Relaxed point defects in MgHg2Cd2Te5 (Cm)

Each is one defect in a periodic cell, named by the atoms that it adds and removes. Nearby atoms may have rearranged, and its site needn't be the most stable one. Unless it was free, the lattice is the bulk crystal's, which may come from another functional.

One Te vacancy (Cd10Hg10Mg5Te24, charge -2), relaxed in r2SCAN+rVV10:
49
Lattice="5.5486 0 -9.7976 9.6927 0 9.7883 7.6206 -11.522 -0.0046" pbc="T T T"
Hg 8.919 -2.261 -7.858
Hg 8.94 -6.804 -7.676
Te 11.816 -6.949 -7.398
Te 4.353 -0.009 -7.341
Cd 12.469 -9.196 -5.769
Cd 12.558 -4.696 -5.848
Cd 4.793 -2.341 -5.719
Te 15.292 -9.193 -5.349
Te 7.624 -2.334 -5.325
Te 7.736 -7.148 -5.19
Hg 15.945 -11.517 -3.876
Hg 8.342 -4.713 -3.919
Te 10.922 -9.243 -3.454
Te 11.144 -4.591 -3.353
Te 18.718 -11.52 -3.29
Cd 4.17 -0.024 -2.086
Cd 11.787 -7.009 -1.987
Cd 4.176 -4.443 -2.038
Cd 11.861 -2.308 -1.762
Te 7.153 -9.252 -1.692
Te 14.57 -6.94 -1.373
Te 6.961 -4.624 -1.379
Te 14.642 -2.276 -1.436
Te 6.93 -0.032 -1.375
Mg 7.617 -11.449 -0.077
Mg 7.607 -7.053 -0.072
Mg 15.261 -9.253 0.027
Mg 15.208 -4.568 -0.004
Mg 7.637 -2.322 0.052
Te 10.402 -11.467 0.446
Te 18.023 -9.092 0.405
Te 17.979 -4.598 0.447
Te 10.38 -6.919 0.509
Te 10.368 -2.249 0.674
Hg 18.91 -11.349 1.851
Hg 11.193 -9.226 1.994
Hg 11.036 -4.677 2.135
Te 14.022 -9.324 2.549
Te 13.894 -4.634 2.459
Te 6.201 -2.38 2.455
Cd 14.7 -6.899 3.956
Cd 6.931 -0.172 4.058
Hg 18.139 -10.26 4.364
Te 9.732 -4.416 4.588
Hg 9.161 -1.36 5.317
Hg 10.396 -6.811 5.875
Te 12.858 -2.247 6.321
Te 13.214 -6.87 6.373
Cd 14.079 -9.138 7.854

One interstitial Te atom (Cd10Hg10Mg5Te26, charge -2), loosely relaxed in r2SCAN+rVV10:
51
Lattice="5.5486 0 -9.7976 9.6927 0 9.7883 7.6206 -11.522 -0.0046" pbc="T T T"
Te 8.473 -4.093 -9.107
Hg 9.21 -6.798 -7.747
Te 11.895 -11.514 -7.333
Te 11.908 -6.839 -7.257
Cd 12.578 -9.208 -5.856
Te 7.671 -2.19 -5.495
Te 15.319 -9.182 -5.291
Te 7.631 -6.826 -5.317
Hg 8.166 -4.44 -3.907
Hg 15.843 -6.789 -3.772
Hg 8.323 -0.04 -3.814
Te 10.936 -9.257 -3.574
Te 10.994 -4.461 -3.484
Te 11.149 -0.018 -3.539
Cd 11.447 -6.889 -2.184
Cd 3.963 -0.026 -2.061
Cd 11.813 -2.249 -1.889
Cd 19.158 -9.16 -1.849
Cd 4.105 -4.572 -1.8
Te 14.136 -6.955 -1.565
Te 6.704 -0.051 -1.496
Te 6.929 -4.567 -1.367
Te 14.588 -2.499 -1.312
Te 17.669 -10.721 -0.074
Mg 15.21 -9.247 -0.12
Mg 7.812 -2.221 -0.102
Mg 15.154 -0.083 -0.059
Mg 7.511 -6.907 0.005
Mg 15.516 -4.946 0.014
Te 17.104 -7.253 0.091
Te 10.246 -11.244 0.394
Te 10.23 -7.063 0.359
Te 10.502 -2.381 0.604
Hg 11.147 -4.776 1.674
Hg 3.779 -1.8 1.88
Hg 11.119 -9.118 2.059
Hg 18.817 -11.217 2.34
Te 13.944 -4.657 2.326
Te 13.9 -9.146 2.357
Te 6.515 -2.204 2.366
Cd 14.598 -11.414 3.831
Cd 14.549 -6.863 3.912
Cd 14.576 -2.387 3.856
Cd 7.004 -4.465 3.985
Te 9.789 -4.63 4.306
Te 17.3 -11.512 4.638
Hg 17.783 -9.085 6.035
Hg 10.319 -2.448 5.991
Te 13.144 -2.378 6.288
Te 13.156 -6.854 6.363
Te 16.41 -9.232 8.498

One interstitial Hg atom (Cd10Hg11Mg5Te25, charge +2), relaxed in r2SCAN+rVV10:
51
Lattice="5.5486 0 -9.7976 9.6927 0 9.7883 7.6206 -11.522 -0.0046" pbc="T T T"
Te 8.286 -4.541 -9.325
Te 11.677 -6.922 -7.377
Cd 12.422 -9.297 -5.842
Cd 12.382 -4.548 -5.832
Te 7.585 -2.314 -5.426
Te 15.287 -9.349 -5.302
Te 7.605 -6.906 -5.318
Hg 8.277 -4.559 -3.895
Hg 15.962 -6.903 -3.762
Hg 8.391 -0.311 -3.693
Te 18.758 -11.504 -3.426
Te 11.063 -9.246 -3.407
Te 11.054 -4.614 -3.383
Te 3.517 -2.34 -3.414
Cd 11.805 -6.937 -2.029
Cd 11.778 -2.297 -1.965
Cd 4.16 -0.02 -1.951
Te 6.947 -9.237 -1.416
Te 14.527 -6.938 -1.366
Te 6.928 -4.638 -1.416
Te 14.528 -2.333 -1.387
Te 6.906 -0.032 -1.361
Mg 15.25 -9.254 -0.016
Mg 7.58 -6.934 -0.028
Mg 15.246 -4.624 -0.014
Mg 7.585 -2.357 -0.009
Mg 15.201 -0.013 -0.026
Te 17.985 -9.253 0.447
Te 10.319 -2.257 0.447
Te 10.36 -6.884 0.488
Te 2.692 -0.007 0.453
Hg 11.137 -9.309 1.932
Hg 18.276 -6.9 1.882
Hg 11.151 -4.45 1.942
Hg 3.496 -2.238 1.959
Hg 11.11 -0.007 1.957
Te 13.891 -9.21 2.405
Te 13.895 -4.617 2.412
Te 6.25 -2.311 2.415
Te 13.871 -0.005 2.399
Hg 8.941 -6.926 3.132
Cd 14.533 -6.917 3.888
Cd 14.49 -2.297 3.882
Cd 6.856 -0.006 3.881
Te 17.266 -11.5 4.361
Te 9.706 -4.499 4.483
Hg 17.975 -9.242 5.882
Hg 10.478 -1.964 6.096
Te 13.18 -6.921 6.341
Cd 13.886 -9.187 7.831
Cd 13.864 -4.655 7.843

One interstitial Hg atom (Cd10Hg11Mg5Te25, charge +1, atomic moments summing to 0.6 μB), relaxed in r2SCAN+rVV10:
51
Lattice="5.5486 0 -9.7976 9.6927 0 9.7883 7.6206 -11.522 -0.0046" pbc="T T T"
Te 11.549 -6.924 -7.402
Cd 12.443 -9.244 -5.877
Cd 12.421 -4.595 -5.882
Te 7.599 -2.341 -5.402
Te 15.29 -9.382 -5.265
Hg 8.297 -9.211 -3.894
Hg 8.287 -4.596 -3.88
Hg 15.952 -6.902 -3.829
Hg 8.374 -0.224 -3.752
Te 11.086 -9.246 -3.428
Te 11.079 -4.604 -3.426
Te 3.528 -2.314 -3.4
Te 11.146 -0.005 -3.407
Cd 11.838 -6.924 -2.069
Cd 4.176 -4.634 -1.937
Cd 11.792 -2.314 -1.947
Cd 4.177 -0.003 -1.935
Te 6.953 -9.229 -1.397
Te 14.556 -6.938 -1.389
Te 6.937 -4.652 -1.391
Te 14.541 -2.316 -1.372
Te 6.924 -0.05 -1.356
Mg 15.218 -9.257 -0.016
Mg 7.589 -6.94 0.029
Mg 15.222 -4.623 -0.013
Mg 7.594 -2.361 0.008
Mg 15.207 -0.007 -0.005
Te 17.945 -9.251 0.443
Te 10.405 -6.889 0.397
Te 10.323 -11.515 0.467
Te 17.948 -4.545 0.454
Te 10.329 -2.275 0.466
Hg 18.367 -6.9 1.901
Hg 18.71 -11.512 1.951
Hg 11.096 -9.258 1.956
Hg 11.108 -4.507 1.967
Hg 3.474 -2.257 1.958
Te 21.483 -11.52 2.411
Te 13.869 -9.217 2.413
Te 13.876 -4.615 2.419
Te 6.246 -2.31 2.425
Hg 8.931 -6.914 3.047
Cd 14.496 -6.918 3.901
Cd 14.507 -2.299 3.892
Cd 6.883 -0.003 3.896
Te 17.288 -11.482 4.387
Te 17.257 -6.909 4.464
Te 9.726 -4.447 4.525
Hg 10.458 -2.066 6.04
Te 13.174 -6.921 6.371
Cd 13.885 -9.207 7.847

One interstitial Cd atom (Cd11Hg10Mg5Te25, charge +2), relaxed in r2SCAN+rVV10:
51
Lattice="5.5486 0 -9.7976 9.6927 0 9.7883 7.6206 -11.522 -0.0046" pbc="T T T"
Te 8.288 -4.541 -9.319
Te 11.734 -6.923 -7.376
Cd 12.416 -9.284 -5.834
Cd 12.395 -4.553 -5.835
Te 7.574 -2.313 -5.423
Te 15.267 -9.316 -5.306
Te 7.612 -6.905 -5.315
Hg 8.276 -4.555 -3.897
Hg 15.955 -6.901 -3.773
Hg 8.385 -0.294 -3.712
Te 18.749 -11.51 -3.419
Te 11.054 -9.253 -3.398
Te 11.056 -4.606 -3.39
Te 3.514 -2.339 -3.407
Cd 11.838 -6.933 -2.071
Cd 11.782 -2.298 -1.957
Cd 4.16 -0.024 -1.939
Te 6.939 -9.254 -1.419
Te 14.54 -6.939 -1.359
Te 6.929 -4.627 -1.416
Te 14.531 -2.334 -1.381
Te 6.909 -0.027 -1.367
Mg 7.57 -6.94 -0.065
Mg 15.248 -9.258 -0.006
Mg 15.247 -4.622 -0.005
Mg 7.581 -2.346 -0.003
Mg 15.194 -0.019 -0.008
Te 17.985 -9.257 0.458
Te 10.356 -6.887 0.457
Te 10.318 -2.265 0.451
Te 2.689 -0.005 0.464
Hg 11.129 -9.3 1.933
Hg 18.287 -6.899 1.886
Hg 11.144 -4.457 1.949
Hg 3.489 -2.238 1.969
Hg 11.104 -0.015 1.963
Te 13.882 -9.206 2.412
Te 13.886 -4.624 2.418
Te 6.246 -2.311 2.421
Te 13.863 -0.002 2.417
Cd 9.015 -6.914 3.044
Cd 14.536 -6.917 3.906
Cd 14.478 -2.302 3.884
Cd 6.846 -0.004 3.885
Te 17.258 -11.508 4.362
Te 9.703 -4.517 4.485
Hg 17.966 -9.249 5.877
Hg 10.476 -1.97 6.095
Te 13.175 -6.924 6.355
Cd 13.877 -9.195 7.838
Cd 13.864 -4.654 7.846

Te in place of one Mg atom (Cd10Hg10Mg4Te26, charge +2), loosely relaxed in r2SCAN+rVV10:
50
Lattice="5.5486 0 -9.7976 9.6927 0 9.7883 7.6206 -11.522 -0.0046" pbc="T T T"
Te 5.585 -0.047 -9.769
Hg 8.989 -6.857 -7.805
Hg 9.03 -2.426 -7.767
Te 11.777 -6.895 -7.391
Cd 12.51 -9.106 -5.862
Te 7.635 -2.289 -5.354
Te 15.257 -9.206 -5.34
Hg 8.399 -9.182 -4.072
Hg 15.931 -11.512 -3.879
Hg 15.95 -6.884 -3.877
Hg 8.34 -4.592 -3.889
Te 11.119 -9.221 -3.425
Te 11.117 -4.631 -3.441
Te 3.51 -2.335 -3.403
Te 11.096 -0.01 -3.449
Cd 19.304 -9.234 -1.981
Cd 11.821 -6.913 -1.967
Cd 11.675 -2.31 -1.979
Cd 4.198 -0.01 -2.014
Cd 4.207 -4.646 -1.95
Te 14.519 -2.473 -1.601
Te 6.92 -9.136 -1.545
Te 14.568 -6.919 -1.418
Te 6.96 -4.644 -1.424
Te 6.937 -0.019 -1.407
Mg 15.231 -9.226 -0.044
Mg 7.632 -6.89 0.034
Mg 15.243 -4.665 0.022
Mg 7.592 -2.336 -0.037
Te 10.362 -6.877 0.442
Te 17.973 -4.601 0.44
Te 17.963 -9.146 0.469
Te 10.328 -2.33 0.468
Te 10.525 -11.47 0.573
Hg 18.527 -11.499 1.837
Hg 11.081 -4.601 1.963
Hg 11.132 -8.988 2.075
Te 13.898 -9.232 2.394
Te 13.858 -4.611 2.409
Te 6.259 -2.288 2.397
Te 21.362 -11.506 2.581
Cd 14.503 -6.924 3.876
Cd 6.886 -4.587 3.882
Cd 14.576 -2.385 3.934
Cd 6.9 -0.004 3.893
Te 17.312 -11.515 4.38
Te 17.276 -6.865 4.41
Te 9.668 -4.638 4.39
Hg 10.498 -2.324 5.701
Te 13.187 -6.92 6.351

Te in place of one Mg atom (Cd10Hg10Mg4Te26, charge +1, atomic moments summing to 0.6 μB), loosely relaxed in r2SCAN+rVV10:
50
Lattice="5.5486 0 -9.7976 9.6927 0 9.7883 7.6206 -11.522 -0.0046" pbc="T T T"
Hg 8.98 -6.849 -7.826
Te 11.778 -6.88 -7.435
Cd 12.49 -9.084 -5.883
Te 15.247 -9.183 -5.365
Te 7.604 -6.889 -5.38
Te 7.612 -2.277 -5.405
Hg 15.911 -11.51 -3.92
Hg 8.28 -9.144 -3.852
Hg 15.96 -6.889 -3.863
Hg 8.299 -4.575 -3.927
Te 18.695 -11.492 -3.459
Te 11.083 -9.2 -3.457
Te 11.086 -4.639 -3.46
Te 3.477 -2.333 -3.361
Cd 11.824 -11.492 -2.04
Cd 11.801 -6.92 -1.976
Cd 11.655 -2.296 -2.03
Cd 4.187 -4.652 -1.923
Te 14.472 -2.541 -1.705
Te 6.969 -9.321 -1.378
Te 14.553 -6.945 -1.419
Te 6.954 -4.644 -1.434
Te 6.948 -0.026 -1.425
Mg 15.232 -9.243 -0.048
Mg 7.603 -6.96 -0.049
Mg 15.225 -4.654 -0.026
Mg 7.596 -2.341 -0.039
Te 15.408 -0.6 0.343
Te 17.968 -9.113 0.402
Te 10.34 -6.856 0.43
Te 10.333 -2.302 0.444
Te 17.957 -4.557 0.47
Te 10.641 -11.404 0.561
Hg 18.476 -11.444 1.82
Hg 11.084 -4.581 1.938
Hg 3.536 -2.316 1.987
Hg 11.165 -8.956 2.057
Te 13.928 -9.209 2.409
Te 13.867 -4.567 2.393
Te 6.31 -2.306 2.419
Te 21.273 -11.481 2.641
Cd 14.529 -6.873 3.87
Cd 6.912 -4.62 3.889
Cd 6.905 -0.001 3.909
Cd 14.519 -2.329 3.97
Te 17.309 -11.436 4.382
Te 9.695 -4.642 4.383
Hg 10.478 -2.267 5.636
Te 13.201 -6.917 6.346
Cd 13.915 -9.215 7.806

Mg in place of one Te atom (Cd10Hg10Mg6Te24, charge +2), relaxed in r2SCAN+rVV10:
50
Lattice="5.5486 0 -9.7976 9.6927 0 9.7883 7.6206 -11.522 -0.0046" pbc="T T T"
Hg 8.97 -6.792 -7.764
Te 11.798 -6.906 -7.483
Te 11.832 -11.453 -7.352
Cd 12.596 -9.049 -5.852
Cd 12.372 -4.661 -5.856
Te 15.339 -9.255 -5.396
Te 7.648 -2.341 -5.368
Te 7.632 -6.987 -5.321
Hg 15.924 -6.994 -3.852
Hg 8.272 -0.033 -3.861
Hg 8.298 -4.623 -3.841
Te 10.985 -9.166 -3.511
Te 3.425 -2.19 -3.459
Te 11.078 -4.592 -3.359
Te 18.696 -11.49 -3.314
Cd 11.785 -11.338 -1.852
Cd 11.793 -6.866 -1.879
Cd 4.206 -4.693 -1.882
Cd 11.698 -2.287 -1.842
Te 14.548 -6.956 -1.388
Te 6.952 -4.602 -1.368
Te 6.916 -0.036 -1.394
Te 14.481 -2.284 -1.245
Mg 7.555 -7.075 -0.184
Mg 7.608 -11.336 -0.148
Mg 15.297 -9.27 -0.037
Mg 7.633 -2.297 0.039
Mg 15.193 -4.666 0.05
Te 18.031 -9.104 0.43
Te 10.307 -11.434 0.53
Te 10.278 -6.867 0.477
Te 17.932 -4.54 0.454
Te 10.344 -2.092 0.674
Hg 11.156 -9.102 1.922
Hg 11.034 -4.527 1.874
Hg 3.424 -2.252 1.921
Hg 18.55 -11.234 2.167
Te 13.949 -9.181 2.41
Te 13.797 -4.645 2.435
Te 6.223 -2.346 2.436
Cd 14.612 -2.372 3.818
Cd 6.333 -0.001 3.868
Cd 14.57 -6.88 3.952
Te 9.634 -4.721 4.364
Hg 17.769 -9.821 4.621
Mg 19.991 -11.465 4.82
Hg 10.34 -2.927 6.286
Te 13.165 -6.908 6.38
Te 16.844 -9.262 7.915
Cd 14.067 -9.167 7.871

Mg in place of one Te atom (Cd10Hg10Mg6Te24, charge +4), relaxed in r2SCAN+rVV10:
50
Lattice="5.5486 0 -9.7976 9.6927 0 9.7883 7.6206 -11.522 -0.0046" pbc="T T T"
Hg 9.009 -2.371 -7.867
Hg 9.099 -6.793 -7.84
Te 11.823 -6.83 -7.412
Cd 12.569 -9.054 -5.981
Cd 12.398 -4.576 -5.838
Te 15.271 -9.243 -5.409
Te 7.638 -2.244 -5.405
Mg 3.087 -0.004 -4.823
Hg 15.807 -6.922 -3.963
Hg 8.172 -4.547 -3.953
Hg 15.91 -11.498 -3.878
Hg 8.364 -8.601 -3.556
Te 10.972 -4.685 -3.472
Te 11.12 -9.234 -3.426
Te 3.492 -2.296 -3.416
Te 11.073 -0.003 -3.362
Cd 11.687 -2.408 -2.055
Cd 11.858 -6.715 -1.809
Cd 4.235 -4.804 -1.826
Cd 4.168 0 -1.694
Te 14.576 -6.961 -1.438
Te 6.955 -4.611 -1.429
Te 6.929 -0.032 -1.429
Te 14.437 -2.32 -1.325
Mg 15.215 -9.275 -0.06
Mg 0.068 -0.018 -0.066
Mg 7.573 -6.92 -0.044
Mg 15.18 -4.672 -0.021
Mg 7.576 -2.307 -0.034
Te 17.946 -9.043 0.418
Te 17.904 -4.592 0.444
Te 10.316 -2.422 0.431
Te 10.291 -6.906 0.469
Te 10.319 -11.497 0.623
Hg 18.804 -11.491 1.168
Hg 11.126 -9.108 1.948
Hg 11.152 -4.66 1.938
Te 21.403 -11.521 2.43
Te 13.897 -9.197 2.372
Te 13.874 -4.702 2.404
Te 6.237 -2.355 2.381
Cd 14.631 -2.467 3.813
Cd 6.229 -0.015 3.794
Cd 14.485 -6.968 3.943
Te 17.271 -6.858 4.315
Te 9.642 -4.63 4.321
Te 13.061 -6.851 6.307
Hg 10.416 -2.92 6.282
Cd 13.771 -9.117 7.737
Te 16.531 -9.256 8.415

Mg in place of one Te atom (Cd10Hg10Mg6Te24, charge -2), relaxed in r2SCAN+rVV10:
50
Lattice="5.5486 0 -9.7976 9.6927 0 9.7883 7.6206 -11.522 -0.0046" pbc="T T T"
Te 8.349 -4.592 -9.307
Te 11.789 -6.91 -7.353
Te 11.721 -11.496 -7.212
Cd 4.984 -2.316 -5.851
Cd 12.591 -9.159 -5.798
Te 15.369 -9.179 -5.368
Te 7.759 -2.338 -5.381
Hg 8.3 -4.81 -4.08
Hg 8.37 -0.003 -3.866
Te 10.896 -9.308 -3.507
Te 11.119 -4.634 -3.512
Te 11.161 -0.011 -3.526
Te 3.56 -2.34 -3.41
Cd 11.87 -11.514 -1.999
Cd 11.745 -6.916 -2
Cd 11.771 -2.323 -1.993
Cd 4.274 -4.661 -1.943
Te 14.55 -6.902 -1.523
Te 7.047 -4.667 -1.453
Te 14.618 -11.519 -1.388
Te 7.059 -9.258 -1.339
Te 14.515 -2.348 -1.306
Mg 15.356 -9.147 -0.101
Mg 7.707 -2.364 -0.061
Mg 7.631 -6.946 0.041
Mg 15.269 -4.65 0.001
Mg 15.108 -0.038 0.1
Te 18.048 -9.283 0.424
Te 10.397 -2.187 0.432
Te 2.692 -0.03 0.434
Te 10.387 -6.855 0.482
Hg 11.063 -9.237 1.868
Hg 3.599 -2.248 1.947
Hg 18.566 -6.977 1.954
Hg 11.017 -4.454 1.958
Te 13.879 -9.117 2.28
Te 13.887 -4.589 2.417
Te 6.414 -2.25 2.429
Hg 17.683 -11.508 2.604
Cd 14.758 -11.349 3.765
Cd 14.691 -6.871 3.868
Cd 7.079 -4.639 3.879
Te 17.412 -7.238 4.501
Te 9.8 -4.318 4.508
Mg 19.496 -11.444 4.683
Hg 16.551 -10.215 5.555
Hg 10.463 -6.724 5.772
Hg 10.116 -1.501 5.909
Te 13.259 -6.937 6.323
Cd 13.972 -9.243 7.85

Mg in place of one Te atom (Cd10Hg10Mg6Te24, charge -4), relaxed in r2SCAN+rVV10:
50
Lattice="5.5486 0 -9.7976 9.6927 0 9.7883 7.6206 -11.522 -0.0046" pbc="T T T"
Te 11.77 -6.922 -7.336
Te 11.785 -11.512 -7.228
Cd 12.607 -9.188 -5.812
Cd 4.972 -2.317 -5.806
Te 15.38 -9.286 -5.419
Te 7.747 -2.246 -5.382
Te 7.689 -7.082 -5.273
Hg 8.356 -4.669 -4.077
Hg 16.042 -11.506 -3.743
Te 18.822 -11.518 -3.511
Te 11.178 -4.602 -3.487
Te 11.062 -9.225 -3.443
Cd 11.874 -11.512 -1.991
Cd 11.843 -6.902 -1.99
Cd 4.22 -4.59 -1.989
Cd 11.893 -2.291 -1.965
Te 6.994 -4.642 -1.464
Te 14.617 -6.921 -1.445
Te 14.642 -2.309 -1.35
Te 7.015 -9.239 -1.329
Te 6.967 -0.008 -1.275
Mg 15.319 -9.165 0.044
Mg 7.558 -6.943 0.027
Mg 15.201 -4.6 0.022
Mg 7.671 -2.392 0.018
Mg 15.148 -0.018 0.092
Te 10.328 -11.511 0.421
Te 18.041 -9.309 0.448
Te 10.32 -6.837 0.412
Te 17.972 -4.652 0.431
Te 10.392 -2.234 0.394
Hg 11.169 -9.157 1.818
Hg 3.513 -2.304 1.862
Hg 18.556 -6.999 1.959
Hg 10.947 -4.492 1.951
Te 6.264 -2.276 2.418
Te 13.906 -9.24 2.451
Te 13.842 -4.588 2.452
Hg 10.05 -0.042 2.615
Cd 7.048 -4.605 3.84
Cd 15.063 -11.502 3.93
Cd 14.632 -6.888 3.883
Te 9.789 -4.449 4.511
Mg 11.863 -0.045 4.742
Hg 17.231 -10.029 5.423
Hg 9.441 -1.503 5.373
Hg 10.403 -6.872 5.718
Te 13.086 -2.272 6.344
Te 13.222 -6.92 6.352
Cd 13.957 -9.235 7.862

Mg in place of one Te atom (Cd10Hg10Mg6Te24, charge +1, atomic moments summing to 0.6 μB), relaxed in r2SCAN+rVV10:
50
Lattice="5.5486 0 -9.7976 9.6927 0 9.7883 7.6206 -11.522 -0.0046" pbc="T T T"
Te 8.279 -4.542 -9.28
Te 11.772 -6.878 -7.459
Te 11.889 -11.421 -7.353
Cd 4.976 -2.302 -6.012
Cd 12.393 -4.613 -5.901
Cd 12.553 -9.047 -5.832
Te 15.313 -9.212 -5.385
Te 7.698 -2.331 -5.366
Te 7.71 -7.161 -5.231
Hg 8.256 -4.727 -3.954
Hg 15.977 -6.933 -3.871
Hg 8.322 -0.001 -3.903
Te 10.846 -9.2 -3.557
Te 3.46 -2.147 -3.506
Te 18.732 -11.46 -3.364
Te 11.067 -4.587 -3.416
Cd 11.748 -6.879 -1.956
Cd 11.823 -11.294 -1.92
Cd 4.179 -4.664 -1.882
Cd 11.722 -2.277 -1.921
Te 7.096 -9.224 -1.723
Te 14.572 -11.512 -1.428
Te 14.523 -6.916 -1.434
Te 6.942 -4.565 -1.424
Te 14.509 -2.269 -1.296
Mg 7.628 -11.352 -0.086
Mg 7.555 -6.979 -0.128
Mg 15.281 -9.208 -0.037
Mg 15.226 -4.64 0.035
Mg 7.636 -2.283 0.002
Te 10.358 -11.479 0.481
Te 17.993 -9.203 0.519
Te 10.305 -6.892 0.455
Te 10.359 -2.142 0.568
Hg 11.095 -4.534 1.813
Hg 11.12 -9.167 1.93
Hg 3.548 -2.231 1.968
Hg 18.591 -6.866 2.062
Hg 18.396 -11.389 2.349
Te 13.913 -9.134 2.401
Te 13.853 -4.621 2.443
Te 6.349 -2.217 2.476
Cd 14.465 -11.401 3.951
Cd 14.687 -6.863 3.951
Te 9.669 -4.686 4.315
Mg 19.801 -11.438 4.729
Hg 16.959 -10.278 4.937
Hg 10.389 -2.882 6.229
Te 13.205 -6.907 6.378
Cd 14.001 -9.18 7.953

Mg in place of one Te atom (Cd10Hg10Mg6Te24, charge -1, atomic moments summing to 0.6 μB), relaxed in r2SCAN+rVV10:
50
Lattice="5.5486 0 -9.7976 9.6927 0 9.7883 7.6206 -11.522 -0.0046" pbc="T T T"
Te 8.328 -4.602 -9.283
Te 11.823 -6.922 -7.379
Cd 4.986 -2.296 -5.9
Cd 12.563 -9.19 -5.816
Te 15.346 -9.164 -5.376
Te 7.753 -2.345 -5.38
Hg 8.291 -4.817 -4.04
Hg 16.041 -11.511 -3.946
Te 10.884 -9.311 -3.514
Te 11.1 -4.609 -3.488
Te 11.259 -0.004 -3.541
Te 3.591 -2.304 -3.415
Cd 11.916 -11.475 -1.979
Cd 11.725 -6.907 -1.997
Cd 4.24 -4.661 -1.912
Cd 11.771 -2.307 -1.936
Te 7.027 -9.282 -1.454
Te 14.522 -6.913 -1.507
Te 7.022 -4.645 -1.451
Te 14.684 -11.512 -1.431
Te 14.525 -2.353 -1.294
Mg 15.345 -9.153 -0.087
Mg 7.724 -2.345 -0.056
Mg 7.624 -6.962 -0.027
Mg 15.257 -4.675 0.018
Mg 15.111 -0.018 0.072
Te 10.314 -11.52 0.424
Te 18.05 -9.218 0.439
Te 10.369 -6.856 0.484
Te 10.41 -2.127 0.521
Hg 11.076 -9.222 1.886
Hg 3.552 -2.239 1.928
Hg 18.623 -6.939 2.036
Hg 11.009 -4.469 1.959
Te 13.89 -9.122 2.313
Te 13.872 -4.595 2.428
Te 6.373 -2.27 2.4
Te 21.313 -11.493 2.537
Hg 17.509 -11.336 2.533
Cd 14.736 -11.396 3.743
Cd 14.687 -6.863 3.892
Cd 7.04 -4.629 3.882
Te 17.398 -7.266 4.538
Te 9.772 -4.326 4.503
Mg 11.958 -0.034 4.76
Hg 16.881 -10.378 5.487
Hg 10.423 -6.725 5.812
Hg 10.156 -1.653 5.943
Te 13.221 -6.911 6.329
Cd 13.936 -9.219 7.834

Mg in place of one Te atom (Cd10Hg10Mg6Te24, charge -3, atomic moments summing to 0.5 μB), relaxed in r2SCAN+rVV10:
50
Lattice="5.5486 0 -9.7976 9.6927 0 9.7883 7.6206 -11.522 -0.0046" pbc="T T T"
Te 11.783 -6.919 -7.343
Cd 12.568 -9.21 -5.841
Cd 4.949 -2.294 -5.83
Te 15.349 -9.277 -5.419
Te 7.732 -2.25 -5.386
Te 7.719 -7.041 -5.296
Hg 8.344 -4.653 -4.036
Hg 16.101 -11.506 -3.829
Te 11.005 -9.27 -3.479
Te 11.165 -4.604 -3.477
Te 11.277 -0.002 -3.49
Cd 11.89 -11.518 -1.994
Cd 11.785 -6.92 -1.993
Cd 11.923 -2.318 -1.946
Te 14.576 -6.93 -1.459
Te 6.945 -4.634 -1.472
Te 7.016 -0.005 -1.362
Te 7.031 -9.23 -1.293
Te 14.662 -2.31 -1.319
Mg 15.336 -9.173 0.004
Mg 7.593 -6.915 0.032
Mg 15.211 -4.624 0.023
Mg 7.681 -2.382 -0.024
Mg 15.126 -0.014 0.124
Te 10.336 -11.507 0.43
Te 18.052 -9.287 0.44
Te 10.396 -2.263 0.39
Te 10.362 -6.886 0.456
Te 17.984 -4.605 0.456
Hg 11.2 -9.213 1.875
Hg 18.589 -6.973 1.934
Hg 3.549 -2.261 1.9
Hg 10.975 -4.513 1.955
Te 13.967 -9.247 2.449
Te 13.854 -4.589 2.448
Te 6.325 -2.275 2.423
Hg 10.014 -0.044 2.542
Te 21.339 -11.516 2.553
Cd 15.057 -11.519 3.927
Cd 14.661 -6.873 3.887
Cd 7.053 -4.627 3.861
Te 9.792 -4.481 4.503
Mg 11.783 -0.013 4.764
Hg 9.455 -1.554 5.446
Hg 17.167 -9.955 5.481
Hg 10.396 -6.88 5.754
Te 13.216 -6.926 6.335
Te 13.05 -2.239 6.313
Cd 13.847 -4.589 7.792
Cd 13.984 -9.209 7.867

Hg in place of one Te atom (Cd10Hg11Mg5Te24, charge -2), loosely relaxed in r2SCAN+rVV10:
50
Lattice="5.5486 0 -9.7976 9.6927 0 9.7883 7.6206 -11.522 -0.0046" pbc="T T T"
Mg 12.963 -11.286 -9.714
Te 8.392 -4.29 -9.148
Hg 8.984 -6.741 -7.942
Te 11.827 -6.91 -7.369
Te 11.713 -11.509 -7.24
Cd 5.081 -2.417 -6.091
Cd 12.628 -9.142 -5.851
Cd 12.555 -4.646 -5.819
Te 15.394 -9.22 -5.379
Te 7.66 -6.845 -5.382
Te 7.804 -2.297 -5.429
Hg 8.397 -9.137 -3.941
Hg 15.96 -6.925 -3.876
Hg 8.274 -4.498 -3.798
Hg 8.201 -0.004 -3.842
Te 11.191 -9.098 -3.409
Te 11.137 -4.66 -3.351
Te 11.08 -0.028 -3.4
Cd 4.532 -0.066 -2.583
Cd 19.32 -9.217 -1.97
Cd 11.857 -2.308 -1.96
Cd 4.166 -4.656 -1.785
Cd 11.816 -6.856 -1.713
Te 6.875 -9.096 -1.487
Te 14.639 -6.923 -1.355
Te 6.975 -4.621 -1.288
Te 14.645 -2.238 -1.308
Te 6.976 -0.009 -1.259
Hg 2.427 -0.444 -0.835
Mg 15.405 -4.624 0.009
Mg 7.759 -6.924 0.054
Mg 7.655 -2.34 0.147
Mg 15.171 -9.192 0.21
Te 17.958 -9.2 0.53
Te 10.422 -2.332 0.489
Te 10.441 -7.163 0.69
Hg 9.538 -10.148 1.509
Hg 3.637 -1.128 1.754
Hg 11.045 -4.734 1.909
Hg 10.98 -0.014 2.021
Te 13.905 -4.716 2.348
Te 13.55 -9.271 2.432
Te 6.359 -2.348 2.557
Cd 14.562 -7.076 3.836
Cd 14.526 -11.446 3.874
Te 17.307 -11.494 4.527
Te 9.789 -4.58 4.489
Hg 10.506 -2.259 5.98
Te 13.342 -2.513 6.154
Te 13.228 -6.883 6.371
